Relaxed structures: P21/c Pt5Se4(001) on P63/m Nb3S4(10-10)

2 cells of Pt5Se4(001) on 2 of Nb3S4(10-10), with [100] along [0001]; the film is strained by +3.4% and +2.5% in the plane and −3.1% along its normal. The learned potential PET-MAD placed the film on the substrate, for up to three pairs of terminations. DFT then relaxed up to 6 Å on each side of the interface, with the rest of the substrate held and the rest of the film rigid, and the same atoms of each slab alone.

The interface (24 Nb, 30 Pt, 32 S and 24 Se atoms), relaxed in r2SCAN+rVV10:
110
Lattice="6.7696 0 0 0 9.5864 0 0 0 44.8" pbc="T T F"
S 2.54 1.791 6.93
S 5.924 1.791 6.93
S 0.848 4.769 7.207
S 4.232 4.769 7.207
S 0.848 8.278 7.425
S 4.233 8.278 7.425
Nb 2.542 6.546 7.846
Nb 5.927 6.546 7.846
Nb 0.848 1.137 8.554
Nb 4.233 1.137 8.554
Nb 2.536 3.453 8.716
Nb 5.921 3.453 8.716
Nb 0.847 7.574 9.847
Nb 4.232 7.574 9.847
S 2.539 5.769 10.107
S 5.924 5.769 10.107
S 2.537 9.514 10.098
S 5.922 9.514 10.098
S 0.844 2.796 10.384
S 4.229 2.796 10.384
Nb 0.846 0.68 11.931
Nb 4.231 0.68 11.931
S 0.846 7.823 12.39
S 4.231 7.823 12.39
S 2.539 1.763 13.344
S 5.923 1.763 13.344
Nb 2.539 8.906 13.802
Nb 5.923 8.906 13.802
S 2.539 6.722 15.252
S 5.923 6.722 15.252
S 0.846 0 15.634
S 4.231 0 15.634
S 0.846 3.691 15.73
S 4.231 3.691 15.73
Nb 2.539 1.927 15.961
Nb 5.923 1.927 15.961
Nb 0.848 6.032 16.879
Nb 4.229 6.034 16.88
Nb 2.545 8.335 17.133
Nb 5.919 8.34 17.132
Nb 0.855 2.857 18.078
Nb 4.226 2.852 18.085
S 2.54 1.088 18.311
S 5.923 1.095 18.315
S 2.544 4.779 18.392
S 5.924 4.769 18.388
S 4.235 7.639 18.775
S 0.846 7.651 18.767
Nb 4.252 5.423 20.223
Nb 0.846 5.461 20.171
S 0.852 3.016 20.745
S 4.209 2.987 20.767
S 2.542 6.513 21.568
S 5.924 6.522 21.582
Nb 2.491 4.12 22.121
Nb 5.983 4.15 22.077
Pt 2.499 6.731 23.917
Se 0.518 0.504 23.972
Pt 2.399 2.001 23.979
Se 0.533 5.194 24.093
Se 4.397 3.435 24.201
Se 4.464 8.164 24.199
Pt 5.845 1.859 25.645
Pt 1.35 8.361 25.644
Pt 3.587 0.288 25.702
Pt 1.326 3.554 25.738
Pt 5.796 6.7 25.7
Pt 3.57 5.132 25.772
Se 6.687 0.129 27.162
Se 2.695 2.071 27.203
Se 6.702 4.907 27.22
Se 2.653 6.899 27.192
Pt 4.721 3.466 27.517
Pt 4.694 8.287 27.527
Pt 1.316 1.088 29.149
Pt 1.316 5.881 29.149
Se 6.077 2.51 29.449
Se 6.077 7.304 29.449
Se 3.331 4.486 29.529
Se 3.331 9.279 29.529
Pt 4.658 1.149 31.01
Pt 2.424 2.721 30.991
Pt 0.186 4.298 30.972
Pt 4.658 5.942 31.01
Pt 2.424 7.514 30.991
Pt 0.186 9.092 30.972
Se 1.518 0.963 32.451
Se 5.543 2.938 32.536
Se 1.518 5.756 32.451
Se 5.543 7.731 32.536
Pt 3.529 4.359 32.835
Pt 3.529 9.152 32.835
Pt 0.139 1.965 34.459
Pt 0.139 6.758 34.459
Se 4.925 0.522 34.774
Se 2.181 3.345 34.779
Se 4.925 5.315 34.774
Se 2.181 8.138 34.779
Pt 1.233 0.377 36.241
Pt 1.233 5.17 36.241
Pt 3.525 1.849 36.278
Pt 5.795 3.552 36.312
Pt 3.525 6.642 36.278
Pt 5.795 8.345 36.312
Se 0.37 2.094 37.796
Se 0.37 6.887 37.796
Se 4.353 0.127 37.914
Pt 2.378 3.503 37.894
Se 4.353 4.92 37.914
Pt 2.378 8.296 37.894

The strained slab of P21/c Pt5Se4(001) alone (30 Pt and 24 Se atoms), relaxed in r2SCAN+rVV10:
54
Lattice="6.7696 0 0 0 9.5864 0 0 0 26.88" pbc="T T F"
Se 0.535 0.445 6.511
Pt 2.487 1.875 6.499
Se 0.535 5.238 6.511
Pt 2.487 6.668 6.499
Se 4.471 3.281 6.643
Se 4.471 8.074 6.643
Pt 5.844 1.821 8.113
Pt 1.349 3.497 8.147
Pt 5.844 6.614 8.113
Pt 1.349 8.29 8.147
Pt 3.607 0.211 8.189
Pt 3.607 5.004 8.189
Se 6.718 0.049 9.63
Se 6.718 4.842 9.63
Se 2.701 2.011 9.656
Se 2.701 6.804 9.656
Pt 4.736 3.402 9.966
Pt 4.737 8.195 9.966
Pt 1.333 1.006 11.601
Pt 1.333 5.799 11.601
Se 6.094 2.429 11.9
Se 6.094 7.222 11.9
Se 3.348 4.404 11.98
Se 3.348 9.197 11.98
Pt 2.442 2.639 13.442
Pt 0.203 4.217 13.423
Pt 2.442 7.432 13.442
Pt 0.203 9.01 13.423
Pt 4.675 1.067 13.461
Pt 4.675 5.86 13.461
Se 1.536 0.881 14.903
Se 1.536 5.674 14.903
Se 5.56 2.856 14.987
Se 5.56 7.649 14.987
Pt 3.547 4.277 15.286
Pt 3.547 9.07 15.286
Pt 0.157 1.883 16.91
Pt 0.157 6.676 16.91
Se 4.942 0.44 17.226
Se 2.198 3.263 17.23
Se 4.942 5.234 17.226
Se 2.198 8.056 17.23
Pt 1.25 0.295 18.693
Pt 3.542 1.767 18.73
Pt 1.25 5.088 18.693
Pt 3.542 6.56 18.73
Pt 5.812 3.47 18.763
Pt 5.812 8.264 18.763
Se 0.388 2.012 20.248
Se 0.388 6.805 20.248
Pt 2.396 3.421 20.345
Pt 2.396 8.214 20.345
Se 4.37 0.045 20.365
Se 4.37 4.839 20.365

The interface (24 Nb, 30 Pt, 32 S and 24 Se atoms), relaxed in r2SCAN+rVV10:
110
Lattice="6.7696 0 0 0 9.5864 0 0 0 44.8" pbc="T T F"
Nb 0.849 5.405 6.872
Nb 4.234 5.405 6.872
S 0.851 3.073 7.09
S 4.236 3.073 7.09
S 2.539 6.633 8.147
S 5.924 6.633 8.147
Nb 2.545 4.138 8.567
Nb 5.93 4.138 8.567
S 2.54 1.959 10.029
S 5.925 1.959 10.029
S 0.846 4.811 10.429
S 4.231 4.811 10.429
S 0.847 8.518 10.54
S 4.232 8.518 10.54
Nb 2.54 6.75 10.77
Nb 5.925 6.75 10.77
Nb 0.849 1.276 11.68
Nb 4.234 1.276 11.68
Nb 2.539 3.545 11.938
Nb 5.924 3.545 11.938
Nb 0.846 7.66 12.871
Nb 4.231 7.66 12.871
S 2.539 5.895 13.102
S 5.923 5.895 13.102
S 2.539 0 13.197
S 5.923 0 13.197
S 0.846 2.865 13.579
S 4.231 2.865 13.579
Nb 0.846 0.68 15.029
Nb 4.231 0.68 15.029
S 0.846 7.823 15.487
S 4.231 7.823 15.487
S 2.539 1.763 16.442
S 5.923 1.763 16.442
Nb 2.539 8.906 16.9
Nb 5.923 8.906 16.9
S 2.532 6.754 18.401
S 5.93 6.764 18.504
S 4.24 0.045 18.718
S 0.846 0.062 18.701
S 4.205 3.736 18.794
S 0.861 3.761 18.803
Nb 2.527 1.975 19.039
Nb 5.921 1.985 19.006
Nb 0.937 6.026 20.115
Nb 4.137 5.989 20.064
Nb 2.504 8.435 20.203
Nb 6.003 8.501 20.246
Nb 4.173 2.941 21.131
Nb 0.856 2.986 21.121
S 2.492 1.175 21.409
S 5.918 1.244 21.393
S 5.888 4.783 21.501
S 2.511 4.805 21.74
S 4.255 7.724 21.719
S 0.868 7.753 21.891
Pt 1.633 3.937 23.969
Pt 1.608 8.725 24.041
Se 6.432 0.597 24.238
Se 3.678 2.57 24.208
Se 6.447 5.397 24.226
Se 3.63 7.362 24.421
Pt 2.76 0.809 25.744
Pt 0.53 2.372 25.742
Pt 4.987 4.031 25.74
Pt 0.507 7.132 25.823
Pt 5.018 8.841 25.814
Pt 2.747 5.614 25.852
Se 5.885 1.04 27.304
Se 1.85 3.821 27.264
Se 5.866 5.792 27.298
Se 1.872 8.665 27.278
Pt 3.875 2.444 27.575
Pt 3.887 7.242 27.628
Pt 0.483 0.032 29.243
Pt 0.483 4.825 29.243
Se 5.244 3.402 29.542
Se 5.244 8.196 29.542
Se 2.498 1.427 29.622
Se 2.498 6.22 29.622
Pt 6.123 1.615 31.066
Pt 1.591 3.192 31.084
Pt 3.825 4.764 31.104
Pt 6.123 6.408 31.066
Pt 1.591 7.985 31.084
Pt 3.825 9.558 31.104
Se 0.686 0.157 32.545
Se 0.686 4.95 32.545
Se 4.71 2.975 32.63
Se 4.71 7.768 32.63
Pt 2.696 1.554 32.928
Pt 2.696 6.347 32.928
Pt 6.076 3.948 34.553
Pt 6.076 8.742 34.553
Se 4.092 0.598 34.868
Se 1.348 2.568 34.872
Se 4.092 5.391 34.868
Se 1.348 7.362 34.872
Pt 0.4 0.743 36.335
Pt 0.4 5.536 36.335
Pt 4.962 2.361 36.406
Pt 2.692 4.064 36.372
Pt 4.962 7.154 36.406
Pt 2.692 8.857 36.372
Se 6.307 3.819 37.89
Se 6.307 8.612 37.89
Se 3.52 0.993 38.008
Pt 1.545 2.41 37.987
Se 3.52 5.786 38.008
Pt 1.545 7.203 37.987
